Relaxed crystal structures

K2MgSiTe4 (I-42m), relaxed in r2SCAN:
{"group": "I-42m", "cell": {"a": 8.649, "c": 7.13}, "sites": [["Mg", "2a", 0, 0, 0], ["Si", "2b", 0, 0, 0.5], ["K", "4c", 0, 0.5, 0], ["Te", "8i", 0.1637, 0.1637, 0.28]]}

K2BaSiTe4 (P-421c), relaxed in r2SCAN:
{"group": "P-42_1c", "cell": {"a": 8.414, "c": 8.409}, "sites": [["Ba", "2a", 0, 0, 0], ["Si", "2b", 0, 0, 0.5], ["K", "4d", 0, 0.5, 0.4337], ["Te", "8e", 0.3073, 0.3424, 0.172]]}

Na2SiTe3 (P42/mcm), relaxed in r2SCAN:
{"group": "P4_2/mcm", "cell": {"a": 6.858, "c": 19.198}, "sites": [["Na", "2b", 0, 0, 0.25], ["Na", "2d", 0.5, 0.5, 0.25], ["Na", "4e", 0, 0.5, 0.25], ["Si", "4g", 0, 0, 0.0829], ["Te", "8o", 0.2311, 0.2311, 0.1478], ["Te", "4j", 0.2015, 0.2015, 0.5]]}

CaSiP2 (I-42d), relaxed in HSEsol:
{"group": "I-42d", "cell": {"a": 6.559, "c": 7.842}, "sites": [["Ca", "4a", 0, 0, 0], ["Si", "4b", 0, 0, 0.5], ["P", "8d", 0.327, 0.25, 0.125]]}

SrCaSi2P4 (I-4), relaxed in HSEsol:
{"group": "I-4", "cell": {"a": 6.68, "c": 7.78}, "sites": [["Ca", "2a", 0, 0, 0], ["Sr", "2c", 0, 0.5, 0.25], ["Si", "2b", 0, 0, 0.5], ["Si", "2d", 0, 0.5, 0.75], ["P", "8g", 0.334, 0.2439, 0.1182]]}

BaSrSi2P4 (I-4), relaxed in HSEsol:
{"group": "I-4", "cell": {"a": 6.918, "c": 7.728}, "sites": [["Sr", "2a", 0, 0, 0], ["Ba", "2c", 0, 0.5, 0.25], ["Si", "2b", 0, 0, 0.5], ["Si", "2d", 0, 0.5, 0.75], ["P", "8g", 0.3478, 0.2467, 0.1219]]}

Sr2GeSiP4 (I-4), relaxed in HSEsol:
{"group": "I-4", "cell": {"a": 6.854, "c": 7.8}, "sites": [["Sr", "2a", 0, 0, 0], ["Sr", "2c", 0, 0.5, 0.25], ["Si", "2b", 0, 0, 0.5], ["Ge", "2d", 0, 0.5, 0.75], ["P", "8g", 0.3364, 0.2543, 0.1192]]}

Sr8GeSi7P16 (I-4), relaxed in r2SCAN:
{"group": "I-4", "cell": {"a": 9.707, "c": 15.727}, "sites": [["Sr", "4e", 0, 0, 0.2502], ["Sr", "4f", 0, 0.5, 0.0033], ["Sr", "8g", 0.2508, 0.2497, 0.3751], ["Ge", "2a", 0, 0, 0], ["Si", "2b", 0, 0, 0.5], ["Si", "2c", 0, 0.5, 0.25], ["Si", "2d", 0, 0.5, 0.75], ["Si", "8g", 0.2516, 0.2518, 0.126], ["P", "8g", 0.2096, 0.0479, 0.0649], ["P", "8g", 0.2029, 0.0451, 0.5632], ["P", "8g", 0.7042, 0.0452, 0.3119], ["P", "8g", 0.7033, 0.0466, 0.8128]]}
